Relaxed structures: Si0.625Ge0.25Sn0.125/Si0.875Ge0.09375Sn0.03125 on Ge(001)

Each layer is strained to the substrate's lattice, and an alloy is one quasirandom cell.

Bulk Si0.875Ge0.09375Sn0.03125, strained in its (001) plane (3 Ge, 28 Si and 1 Sn atoms), relaxed in r2SCAN+rVV10:
32
Lattice="7.9903 0 0 0 7.9903 0 0 0 10.7139" pbc="T T T"
Si 0.021 0.023 0.648
Si 0.019 3.973 0.647
Si 3.977 3.997 0.667
Ge 3.976 7.989 0.67
Si 6.023 0.112 1.942
Si 5.996 3.884 1.92
Si 1.969 0.005 2.041
Si 1.994 3.991 2.02
Si 5.997 2.002 3.347
Si 1.994 2.001 3.353
Si 1.99 5.99 3.364
Sn 5.999 5.989 3.359
Si 0.008 2.002 4.686
Si 3.988 1.997 4.681
Si 0.115 5.99 4.787
Si 3.879 5.993 4.781
Si 0.023 0.016 6.044
Si 3.972 0.019 6.049
Si 0.023 3.98 6.043
Si 3.972 3.976 6.047
Si 5.996 0.019 7.341
Si 6 3.975 7.334
Si 1.994 0.016 7.389
Si 1.99 3.977 7.383
Si 1.968 2 8.678
Si 6.02 2.001 8.673
Si 1.994 5.988 8.707
Ge 5.996 5.988 8.701
Si 0.02 1.999 10.015
Ge 3.974 2.025 9.994
Si 3.972 5.968 10.047
Si 0.023 5.992 10.065

A superlattice of the two layers (18 Ge, 69 Si and 9 Sn atoms), relaxed in r2SCAN:
96
Lattice="7.9903 0 0 0 7.9903 0 0 0 32.8509" pbc="T T T"
Ge 0.171 0.006 0.6
Si 3.804 0.027 0.588
Ge 3.964 3.95 0.737
Ge 0.029 3.972 0.697
Sn 5.951 0.052 1.922
Si 6.017 3.927 2.03
Si 2.022 0.008 2.121
Ge 1.971 3.979 2.207
Si 1.914 1.937 3.477
Ge 6.088 2.067 3.487
Si 1.998 6.044 3.537
Sn 5.986 5.918 3.594
Si 0.035 1.886 4.863
Sn 3.971 2.006 4.984
Si 0.128 6.116 4.955
Ge 3.864 5.985 5.077
Si 0.021 0.027 6.335
Sn 0.038 3.975 6.349
Si 3.958 4.064 6.492
Si 3.979 7.922 6.469
Si 1.98 0.01 7.745
Si 6.011 0.011 7.699
Si 5.899 3.982 7.809
Si 2.09 3.992 7.857
Si 2.015 1.991 9.088
Si 5.964 1.965 9.102
Si 1.979 6.001 9.081
Ge 6.01 6.023 9.102
Si 3.954 1.949 10.446
Si 0.026 2 10.371
Si 0.039 5.981 10.401
Ge 3.949 6.034 10.483
Ge 0.129 7.982 11.702
Si 3.853 0.039 11.823
Ge 3.998 3.948 11.838
Ge 7.988 3.995 11.754
Si 6.033 3.931 13.141
Sn 6.003 0.074 13.157
Ge 1.959 4.012 13.242
Si 1.971 7.975 13.24
Si 1.871 1.976 14.518
Ge 6.141 2.13 14.663
Sn 6.021 5.881 14.75
Si 1.961 6.014 14.655
Si 0.098 2.024 16.045
Sn 3.928 2.048 16
Ge 3.853 5.955 16.149
Si 0.142 5.988 16.164
Si 0.057 0.044 17.411
Si 0.092 3.97 17.44
Ge 3.96 7.957 17.524
Si 3.926 4.045 17.564
Si 6.05 0.108 18.714
Si 6.025 3.897 18.686
Si 1.958 0.016 18.869
Si 1.979 3.992 18.9
Si 6.009 2.007 20.113
Sn 6.03 5.991 20.146
Si 1.992 1.996 20.189
Si 1.971 6.005 20.195
Si 4.004 1.997 21.467
Si 7.989 2.001 21.486
Si 0.112 5.996 21.611
Si 3.893 5.999 21.559
Si 0.016 0.023 22.844
Si 3.982 0.021 22.828
Si 0.02 3.977 22.839
Si 3.98 3.979 22.823
Si 5.994 0.022 24.121
Si 5.998 3.974 24.115
Si 1.999 0.019 24.164
Si 1.996 3.976 24.159
Si 6.018 1.998 25.441
Si 1.972 2 25.453
Si 1.995 5.988 25.476
Ge 5.995 5.992 25.465
Si 0.013 1.995 26.777
Ge 3.982 2.019 26.755
Si 0.016 5.993 26.823
Si 3.978 5.969 26.805
Si 0.015 0.018 28.122
Si 0.001 3.973 28.107
Si 3.99 3.995 28.122
Ge 3.978 7.985 28.142
Si 6.019 0.107 29.421
Si 5.989 3.883 29.407
Si 1.995 3.991 29.423
Si 1.968 7.987 29.5
Si 1.99 2.029 30.755
Si 5.989 1.994 30.831
Si 1.994 5.95 30.782
Sn 5.984 5.991 30.854
Si 0.047 2.013 32.108
Si 3.934 1.994 32.115
Si 0.147 5.959 32.207
Si 3.834 5.98 32.245
